Relaxed structures from a DFT study of CH2CH2I adsorbed on Ru(0001) precovered with 5.9 CH3 per nm²

They can include metastable forms and reference structures, such as a clean host or a free molecule. Learned potentials proposed many of the starting structures, and made any amorphous part.

A slab (C6H18Ru64), relaxed in rev-vdW-DF2 with the first 32 atoms held:
88
Lattice="10.8425 0 0 -5.4212 9.3898 0 0 0 22.5" pbc="T T F"
Ru 0 1.565 6
Ru 2.711 1.565 6
Ru 5.421 1.565 6
Ru 8.132 1.565 6
Ru -1.355 3.912 6
Ru 1.355 3.912 6
Ru 4.066 3.912 6
Ru 6.777 3.912 6
Ru -2.711 6.26 6
Ru 0 6.26 6
Ru 2.711 6.26 6
Ru 5.421 6.26 6
Ru -4.066 8.607 6
Ru -1.355 8.607 6
Ru 1.355 8.607 6
Ru 4.066 8.607 6
Ru 1.355 0.783 8.138
Ru 4.066 0.783 8.138
Ru 6.777 0.783 8.138
Ru 9.487 0.783 8.138
Ru 0 3.13 8.138
Ru 2.711 3.13 8.138
Ru 5.421 3.13 8.138
Ru 8.132 3.13 8.138
Ru -1.355 5.477 8.138
Ru 1.355 5.477 8.138
Ru 4.066 5.477 8.138
Ru 6.777 5.477 8.138
Ru -2.711 7.825 8.138
Ru 0 7.825 8.138
Ru 2.711 7.825 8.138
Ru 5.421 7.825 8.138
Ru -1.353 3.906 10.249
Ru 0.009 1.558 10.262
Ru 2.716 1.552 10.252
Ru 5.419 1.564 10.261
Ru 8.136 1.573 10.273
Ru 1.358 3.907 10.271
Ru 4.081 3.917 10.274
Ru 6.771 3.895 10.262
Ru -2.695 6.252 10.258
Ru 0.004 6.264 10.279
Ru 2.727 6.25 10.262
Ru 5.423 6.254 10.256
Ru -4.071 8.609 10.27
Ru -1.333 8.603 10.269
Ru 1.351 8.599 10.264
Ru 4.073 8.602 10.255
Ru 1.368 0.797 12.342
Ru 4.042 0.801 12.342
Ru 6.8 0.784 12.335
Ru 9.468 0.754 12.325
Ru -0.035 3.133 12.338
Ru 2.725 3.071 12.322
Ru 5.438 3.133 12.317
Ru -1.346 5.432 12.336
Ru 1.397 5.488 12.335
Ru 6.752 5.494 12.332
Ru -2.739 7.794 12.309
Ru 5.454 7.798 12.34
Ru 2.716 7.877 12.318
Ru 8.139 3.157 12.359
Ru 4.01 5.447 12.375
Ru -0.022 7.809 12.385
C 8.15 0.036 14.043
C 6.748 7.038 14.048
C 2.682 1.504 14.075
C -1.343 3.9 14.064
C 2.901 5.404 14.245
H 1.759 5.412 14.325
H 7.25 0.589 14.433
H 9.045 0.564 14.471
H 1.776 0.951 14.455
H 3.569 0.96 14.49
H -0.452 3.362 14.486
H 8.594 3.384 14.486
H -1.33 4.923 14.515
H 6.733 5.998 14.471
H -3.204 7.552 14.487
H 5.847 7.555 14.48
C -0.153 7.77 14.536
H 2.703 8.421 14.524
H 2.66 2.497 14.573
H 3.193 4.511 14.817
H 3.21 6.301 14.806
H -1.023 7.207 14.905
H -0.223 8.799 14.923
H 0.751 7.305 14.958

A slab (C6H18Ru64), relaxed in rev-vdW-DF2 with the first 32 atoms held:
88
Lattice="10.8425 0 0 -5.4212 9.3898 0 0 0 22.5" pbc="T T F"
Ru 0 1.565 6
Ru 2.711 1.565 6
Ru 5.421 1.565 6
Ru 8.132 1.565 6
Ru -1.355 3.912 6
Ru 1.355 3.912 6
Ru 4.066 3.912 6
Ru 6.777 3.912 6
Ru -2.711 6.26 6
Ru 0 6.26 6
Ru 2.711 6.26 6
Ru 5.421 6.26 6
Ru -4.066 8.607 6
Ru -1.355 8.607 6
Ru 1.355 8.607 6
Ru 4.066 8.607 6
Ru 1.355 0.783 8.138
Ru 4.066 0.783 8.138
Ru 6.777 0.783 8.138
Ru 9.487 0.783 8.138
Ru 0 3.13 8.138
Ru 2.711 3.13 8.138
Ru 5.421 3.13 8.138
Ru 8.132 3.13 8.138
Ru -1.355 5.477 8.138
Ru 1.355 5.477 8.138
Ru 4.066 5.477 8.138
Ru 6.777 5.477 8.138
Ru -2.711 7.825 8.138
Ru 0 7.825 8.138
Ru 2.711 7.825 8.138
Ru 5.421 7.825 8.138
Ru 1.361 3.901 10.249
Ru 6.782 3.901 10.249
Ru -0.001 1.57 10.262
Ru 2.718 1.564 10.269
Ru 5.42 1.57 10.262
Ru 8.139 1.564 10.269
Ru -1.345 3.899 10.287
Ru 4.076 3.899 10.288
Ru -2.708 6.253 10.263
Ru 0.013 6.268 10.267
Ru 2.714 6.253 10.264
Ru 5.434 6.268 10.267
Ru -4.073 8.611 10.251
Ru -1.33 8.603 10.269
Ru 1.348 8.611 10.251
Ru 4.091 8.603 10.269
Ru 1.368 0.754 12.327
Ru 4.028 0.761 12.341
Ru 6.789 0.754 12.327
Ru 9.449 0.761 12.341
Ru 2.703 3.136 12.348
Ru 8.125 3.136 12.347
Ru 1.37 5.428 12.325
Ru 6.791 5.428 12.325
Ru -1.314 5.504 12.338
Ru 4.108 5.504 12.338
Ru -2.741 7.868 12.305
Ru 2.68 7.868 12.305
Ru 0.029 3.134 12.353
Ru 5.45 3.134 12.353
Ru -0.026 7.752 12.371
Ru 5.396 7.752 12.372
C 2.631 0.03 14.045
C 8.052 0.031 14.045
C 1.405 3.847 14.064
C 6.827 3.847 14.063
H -1.131 5.85 14.344
H 4.29 5.85 14.344
C -0.529 6.823 14.263
C 4.892 6.823 14.263
H 3.545 0.517 14.48
H 8.966 0.519 14.48
H 1.745 0.586 14.46
H 7.166 0.587 14.46
H 0.494 3.327 14.472
H 2.292 3.288 14.473
H 5.916 3.327 14.472
H 7.714 3.288 14.473
H 1.44 4.851 14.54
H 6.862 4.852 14.538
H -2.859 8.394 14.48
H 2.562 8.395 14.48
H 0.408 6.598 14.795
H 5.829 6.599 14.795
H -1.11 7.537 14.864
H 4.311 7.537 14.863

A slab (C6H18Ru64), relaxed in rev-vdW-DF2 with the first 32 atoms held:
88
Lattice="10.8425 0 0 -5.4212 9.3898 0 0 0 22.5" pbc="T T F"
Ru 0 1.565 6
Ru 2.711 1.565 6
Ru 5.421 1.565 6
Ru 8.132 1.565 6
Ru -1.355 3.912 6
Ru 1.355 3.912 6
Ru 4.066 3.912 6
Ru 6.777 3.912 6
Ru -2.711 6.26 6
Ru 0 6.26 6
Ru 2.711 6.26 6
Ru 5.421 6.26 6
Ru -4.066 8.607 6
Ru -1.355 8.607 6
Ru 1.355 8.607 6
Ru 4.066 8.607 6
Ru 1.355 0.783 8.138
Ru 4.066 0.783 8.138
Ru 6.777 0.783 8.138
Ru 9.487 0.783 8.138
Ru 0 3.13 8.138
Ru 2.711 3.13 8.138
Ru 5.421 3.13 8.138
Ru 8.132 3.13 8.138
Ru -1.355 5.477 8.138
Ru 1.355 5.477 8.138
Ru 4.066 5.477 8.138
Ru 6.777 5.477 8.138
Ru -2.711 7.825 8.138
Ru 0 7.825 8.138
Ru 2.711 7.825 8.138
Ru 5.421 7.825 8.138
Ru 2.719 1.553 10.247
Ru 1.366 8.597 10.249
Ru 4.073 8.606 10.248
Ru 0.005 1.571 10.27
Ru 5.425 1.553 10.268
Ru 8.146 1.564 10.269
Ru -1.338 3.905 10.259
Ru 1.351 3.914 10.276
Ru 4.071 3.915 10.259
Ru 6.786 3.92 10.265
Ru -2.713 6.244 10.266
Ru 5.441 6.247 10.286
Ru 0.006 6.251 10.251
Ru 2.7 6.258 10.274
Ru -4.067 8.598 10.262
Ru -1.342 8.611 10.267
Ru 1.391 0.802 12.34
Ru 4.043 0.791 12.349
Ru 6.77 0.818 12.324
Ru 9.521 0.778 12.349
Ru -0.012 3.134 12.323
Ru 2.702 3.07 12.319
Ru 5.463 3.106 12.323
Ru 8.125 3.104 12.34
Ru -1.323 5.496 12.342
Ru 4.029 5.487 12.332
Ru -2.664 7.795 12.32
Ru -0.019 7.806 12.326
Ru 5.389 7.84 12.336
Ru 2.742 7.868 12.328
Ru 1.412 5.448 12.372
Ru 6.76 5.491 12.393
C 6.778 2.305 14.044
C -1.294 7.05 14.038
C 2.738 1.486 14.083
C 4.083 8.657 14.063
C 2.486 5.401 14.256
H 3.618 5.492 14.354
H 9.531 0.311 14.478
H 1.85 0.949 14.505
H 3.639 0.937 14.476
H 6.774 1.274 14.488
H 5.89 2.832 14.478
H 7.684 2.822 14.46
C 6.628 5.584 14.537
H -1.277 6.006 14.455
H -2.191 7.552 14.481
H -0.396 7.568 14.469
H 4.955 8.126 14.518
H 3.163 8.184 14.489
H 2.759 2.49 14.559
H 2.232 4.494 14.823
H 2.104 6.281 14.799
H 5.733 5.072 14.921
H 6.613 6.62 14.908
H 7.517 5.083 14.953

A slab (C6H18Ru64), relaxed in rev-vdW-DF2 with the first 32 atoms held:
88
Lattice="10.8425 0 0 -5.4212 9.3898 0 0 0 22.5" pbc="T T F"
Ru 0 1.565 6
Ru 2.711 1.565 6
Ru 5.421 1.565 6
Ru 8.132 1.565 6
Ru -1.355 3.912 6
Ru 1.355 3.912 6
Ru 4.066 3.912 6
Ru 6.777 3.912 6
Ru -2.711 6.26 6
Ru 0 6.26 6
Ru 2.711 6.26 6
Ru 5.421 6.26 6
Ru -4.066 8.607 6
Ru -1.355 8.607 6
Ru 1.355 8.607 6
Ru 4.066 8.607 6
Ru 1.355 0.783 8.138
Ru 4.066 0.783 8.138
Ru 6.777 0.783 8.138
Ru 9.487 0.783 8.138
Ru 0 3.13 8.138
Ru 2.711 3.13 8.138
Ru 5.421 3.13 8.138
Ru 8.132 3.13 8.138
Ru -1.355 5.477 8.138
Ru 1.355 5.477 8.138
Ru 4.066 5.477 8.138
Ru 6.777 5.477 8.138
Ru -2.711 7.825 8.138
Ru 0 7.825 8.138
Ru 2.711 7.825 8.138
Ru 5.421 7.825 8.138
Ru -1.348 3.905 10.245
Ru 5.429 6.253 10.249
Ru 0.02 1.564 10.268
Ru 2.71 1.556 10.268
Ru 5.426 1.563 10.262
Ru 8.125 1.57 10.271
Ru 1.35 3.91 10.26
Ru 4.07 3.917 10.27
Ru 6.788 3.907 10.261
Ru 2.708 6.243 10.264
Ru -2.702 6.261 10.276
Ru 0.016 6.253 10.281
Ru -4.056 8.618 10.264
Ru -1.346 8.606 10.268
Ru 1.351 8.603 10.267
Ru 4.079 8.61 10.258
Ru 6.805 0.75 12.348
Ru 4.072 0.809 12.346
Ru 9.461 0.769 12.313
Ru -0.032 3.15 12.342
Ru 2.744 3.12 12.327
Ru 5.399 3.103 12.331
Ru 8.151 3.157 12.341
Ru 4.101 5.506 12.338
Ru 6.751 5.497 12.343
Ru -2.68 7.831 12.309
Ru -0.039 7.813 12.326
Ru 5.443 7.782 12.326
Ru 2.715 7.864 12.309
Ru 1.336 0.757 12.379
Ru -1.357 5.471 12.354
Ru 1.373 5.509 12.377
C 4.077 2.386 14.043
C -1.377 3.901 14.048
C 8.122 0.009 14.058
C 5.44 6.269 14.075
H 7.215 0.525 14.48
C 1.241 0.627 14.525
H 9.004 0.558 14.475
H 4.058 1.353 14.48
H 3.176 2.918 14.454
H 4.97 2.895 14.494
H -0.478 3.365 14.46
H 8.568 3.382 14.481
H -1.366 4.927 14.498
H 4.547 5.736 14.492
H 6.337 5.746 14.5
C 1.351 5.859 14.504
H 5.439 7.29 14.529
H 2.713 8.383 14.519
H 0.663 6.673 14.799
H 2.077 0.011 14.894
H 0.305 0.183 14.896
H 2.35 6.102 14.896
H 1.33 1.64 14.951
H 1.011 4.932 14.99

A slab (C8H22IRu64), relaxed in rev-vdW-DF2 with the first 32 atoms held:
95
Lattice="10.8425 0 0 -5.4212 9.3898 0 0 0 25" pbc="T T F"
Ru 0 1.565 6
Ru 2.711 1.565 6
Ru 5.421 1.565 6
Ru 8.132 1.565 6
Ru -1.355 3.912 6
Ru 1.355 3.912 6
Ru 4.066 3.912 6
Ru 6.777 3.912 6
Ru -2.711 6.26 6
Ru 0 6.26 6
Ru 2.711 6.26 6
Ru 5.421 6.26 6
Ru -4.066 8.607 6
Ru -1.355 8.607 6
Ru 1.355 8.607 6
Ru 4.066 8.607 6
Ru 1.355 0.783 8.138
Ru 4.066 0.783 8.138
Ru 6.777 0.783 8.138
Ru 9.487 0.783 8.138
Ru 0 3.13 8.138
Ru 2.711 3.13 8.138
Ru 5.421 3.13 8.138
Ru 8.132 3.13 8.138
Ru -1.355 5.477 8.138
Ru 1.355 5.477 8.138
Ru 4.066 5.477 8.138
Ru 6.777 5.477 8.138
Ru -2.711 7.825 8.138
Ru 0 7.825 8.138
Ru 2.711 7.825 8.138
Ru 5.421 7.825 8.138
Ru 0.015 1.56 10.248
Ru 2.705 1.556 10.277
Ru 5.428 1.562 10.257
Ru 8.142 1.579 10.269
Ru -1.361 3.899 10.268
Ru 1.361 3.908 10.258
Ru 4.068 3.925 10.272
Ru 6.791 3.906 10.277
Ru 2.727 6.248 10.26
Ru -2.706 6.258 10.257
Ru 0.004 6.27 10.268
Ru 5.412 6.251 10.272
Ru -4.06 8.617 10.274
Ru -1.335 8.598 10.258
Ru 1.348 8.597 10.268
Ru 4.074 8.604 10.26
Ru 1.328 0.796 12.321
Ru 4.064 0.81 12.318
Ru 6.827 0.758 12.324
Ru 9.48 0.764 12.33
Ru 0.017 3.149 12.336
Ru 2.741 3.085 12.335
Ru 5.398 3.109 12.322
Ru -1.316 5.447 12.325
Ru 1.329 5.459 12.314
Ru 6.776 5.478 12.323
Ru -2.701 7.84 12.307
Ru 5.439 7.831 12.328
Ru 2.716 7.858 12.313
Ru 8.108 3.14 12.397
Ru 4.023 5.484 12.396
Ru -0.014 7.84 12.387
C 0.014 4.668 14.032
C 2.771 9.373 14.035
C 4.055 2.284 14.055
H 9.106 0.499 14.44
H 7.317 0.51 14.485
H 4.068 1.26 14.505
H 3.157 2.792 14.487
H 4.945 2.825 14.467
C 7.965 3.2 14.543
H 0.044 3.632 14.464
H -0.894 5.157 14.469
H 0.889 5.207 14.472
C 3.791 5.483 14.538
C -0.076 7.903 14.534
H 2.777 8.347 14.477
I -4.005 7.139 14.574
H 7.085 2.66 14.924
H 7.912 4.232 14.917
H 2.9 4.946 14.893
H 3.757 6.507 14.94
H -0.971 7.397 14.919
H 0.816 7.392 14.931
H -0.077 8.933 14.922
H 8.867 2.72 14.954
H 4.682 4.986 14.953
H 1.783 0.903 15.554
H 0.018 0.878 16.126
C 0.984 1.389 16.121
C 1.178 2.531 16.779
H 2.147 3.037 16.78
H 0.377 3.01 17.346

A slab (C8H22IRu64), relaxed in rev-vdW-DF2 with the first 32 atoms held:
95
Lattice="10.8425 0 0 -5.4212 9.3898 0 0 0 25" pbc="T T F"
Ru 0 1.565 6
Ru 2.711 1.565 6
Ru 5.421 1.565 6
Ru 8.132 1.565 6
Ru -1.355 3.912 6
Ru 1.355 3.912 6
Ru 4.066 3.912 6
Ru 6.777 3.912 6
Ru -2.711 6.26 6
Ru 0 6.26 6
Ru 2.711 6.26 6
Ru 5.421 6.26 6
Ru -4.066 8.607 6
Ru -1.355 8.607 6
Ru 1.355 8.607 6
Ru 4.066 8.607 6
Ru 1.355 0.783 8.138
Ru 4.066 0.783 8.138
Ru 6.777 0.783 8.138
Ru 9.487 0.783 8.138
Ru 0 3.13 8.138
Ru 2.711 3.13 8.138
Ru 5.421 3.13 8.138
Ru 8.132 3.13 8.138
Ru -1.355 5.477 8.138
Ru 1.355 5.477 8.138
Ru 4.066 5.477 8.138
Ru 6.777 5.477 8.138
Ru -2.711 7.825 8.138
Ru 0 7.825 8.138
Ru 2.711 7.825 8.138
Ru 5.421 7.825 8.138
Ru 2.707 1.568 10.25
Ru -2.706 6.259 10.245
Ru 0.014 1.56 10.263
Ru 5.425 1.559 10.253
Ru 8.134 1.563 10.283
Ru -1.373 3.914 10.268
Ru 1.378 3.906 10.267
Ru 4.052 3.899 10.265
Ru 6.799 3.9 10.261
Ru 0.002 6.263 10.259
Ru 2.712 6.266 10.258
Ru 5.429 6.255 10.258
Ru -4.052 8.617 10.277
Ru -1.353 8.6 10.268
Ru 1.374 8.591 10.273
Ru 4.062 8.592 10.284
Ru 4.084 0.766 12.316
Ru 6.734 0.763 12.321
Ru 9.511 0.782 12.321
Ru -0.006 3.195 12.301
Ru 5.422 3.163 12.305
Ru 6.752 5.419 12.32
Ru -1.332 5.482 12.331
Ru 1.322 5.472 12.317
Ru 4.093 5.46 12.31
Ru -2.716 7.835 12.335
Ru 5.442 7.819 12.322
Ru 0.004 7.872 12.334
Ru 1.289 0.815 12.364
Ru 2.702 3.107 12.392
Ru 8.132 3.091 12.394
Ru 2.726 7.798 12.387
C 5.435 4.614 14.021
C 5.368 0.005 14.054
C -0.022 4.856 14.058
H 10.023 0.55 14.301
C 0.257 0.923 14.29
H 5.311 3.551 14.373
H 4.565 5.18 14.439
H -0.902 5.439 14.448
H 4.461 0.513 14.475
H 6.257 0.519 14.494
C 8.13 2.958 14.546
C 2.727 3.163 14.546
H 0.882 5.38 14.463
C 2.839 7.777 14.543
H -0.06 8.36 14.487
H 0.187 1.981 14.589
H -0.066 3.872 14.56
H 6.334 4.968 14.56
I -3.844 7.57 14.727
H 8.963 2.365 14.946
H 7.197 2.518 14.927
H 2.883 4.19 14.905
H 3.769 7.315 14.907
H 2.796 8.808 14.931
H 3.536 2.533 14.95
H 1.784 2.812 14.976
H 8.216 3.98 14.951
H 1.99 7.218 14.967
C 0.955 0.231 15.418
H 1.898 0.712 15.702
H -5.079 9.386 16.302

A slab (C8H22IRu64), relaxed in rev-vdW-DF2 with the first 32 atoms held:
95
Lattice="10.8425 0 0 -5.4212 9.3898 0 0 0 25" pbc="T T F"
Ru 0 1.565 6
Ru 2.711 1.565 6
Ru 5.421 1.565 6
Ru 8.132 1.565 6
Ru -1.355 3.912 6
Ru 1.355 3.912 6
Ru 4.066 3.912 6
Ru 6.777 3.912 6
Ru -2.711 6.26 6
Ru 0 6.26 6
Ru 2.711 6.26 6
Ru 5.421 6.26 6
Ru -4.066 8.607 6
Ru -1.355 8.607 6
Ru 1.355 8.607 6
Ru 4.066 8.607 6
Ru 1.355 0.783 8.138
Ru 4.066 0.783 8.138
Ru 6.777 0.783 8.138
Ru 9.487 0.783 8.138
Ru 0 3.13 8.138
Ru 2.711 3.13 8.138
Ru 5.421 3.13 8.138
Ru 8.132 3.13 8.138
Ru -1.355 5.477 8.138
Ru 1.355 5.477 8.138
Ru 4.066 5.477 8.138
Ru 6.777 5.477 8.138
Ru -2.711 7.825 8.138
Ru 0 7.825 8.138
Ru 2.711 7.825 8.138
Ru 5.421 7.825 8.138
Ru 4.065 3.91 10.25
Ru 0.019 1.554 10.258
Ru 2.696 1.554 10.274
Ru 5.432 1.554 10.266
Ru 8.147 1.559 10.254
Ru -1.356 3.902 10.26
Ru 1.365 3.909 10.255
Ru 6.788 3.914 10.251
Ru 2.717 6.248 10.25
Ru -2.715 6.265 10.27
Ru 0.009 6.275 10.262
Ru 5.431 6.252 10.276
Ru -4.06 8.616 10.288
Ru -1.349 8.592 10.285
Ru 1.341 8.602 10.266
Ru 4.081 8.614 10.27
Ru 4.064 0.802 12.317
Ru 6.83 0.802 12.334
Ru 9.425 0.807 12.346
Ru 2.744 3.13 12.328
Ru 5.367 3.108 12.298
Ru -0.007 3.163 12.308
Ru 8.086 3.19 12.338
Ru 1.325 5.44 12.326
Ru 6.77 5.416 12.342
Ru -1.302 5.479 12.303
Ru 4.065 5.513 12.331
Ru 2.726 7.776 12.294
Ru 5.388 7.819 12.328
Ru 1.315 0.791 12.417
Ru -2.718 7.828 12.367
Ru 0.041 7.855 12.395
C 4.106 2.424 14.038
C 0.052 4.689 14.042
C 3.99 6.926 14.072
C 8.355 0.84 14.241
H 7.217 0.893 14.334
C 7.483 4.031 14.252
H 4.09 1.357 14.387
H 3.161 2.896 14.43
H 6.788 4.925 14.357
H -0.03 3.66 14.475
H 0.967 5.154 14.494
H -0.809 5.272 14.451
H 4.074 5.883 14.486
H 3.055 7.335 14.508
H 4.84 7.495 14.512
C 0.262 8.033 14.538
C 1.045 0.943 14.602
H 4.931 2.913 14.596
H -0.006 0.694 14.804
H 8.692 1.742 14.771
H 1.162 2.023 14.81
H 6.927 3.232 14.767
H 3.202 9.34 14.827
H 8.365 4.287 14.857
H 1.305 8.056 14.881
H -0.226 8.942 14.922
H -0.228 7.17 15.004
I -3.146 7.522 14.996
C 1.91 0.239 15.6
H 2.926 0.633 15.71
H 1.455 0.108 16.594
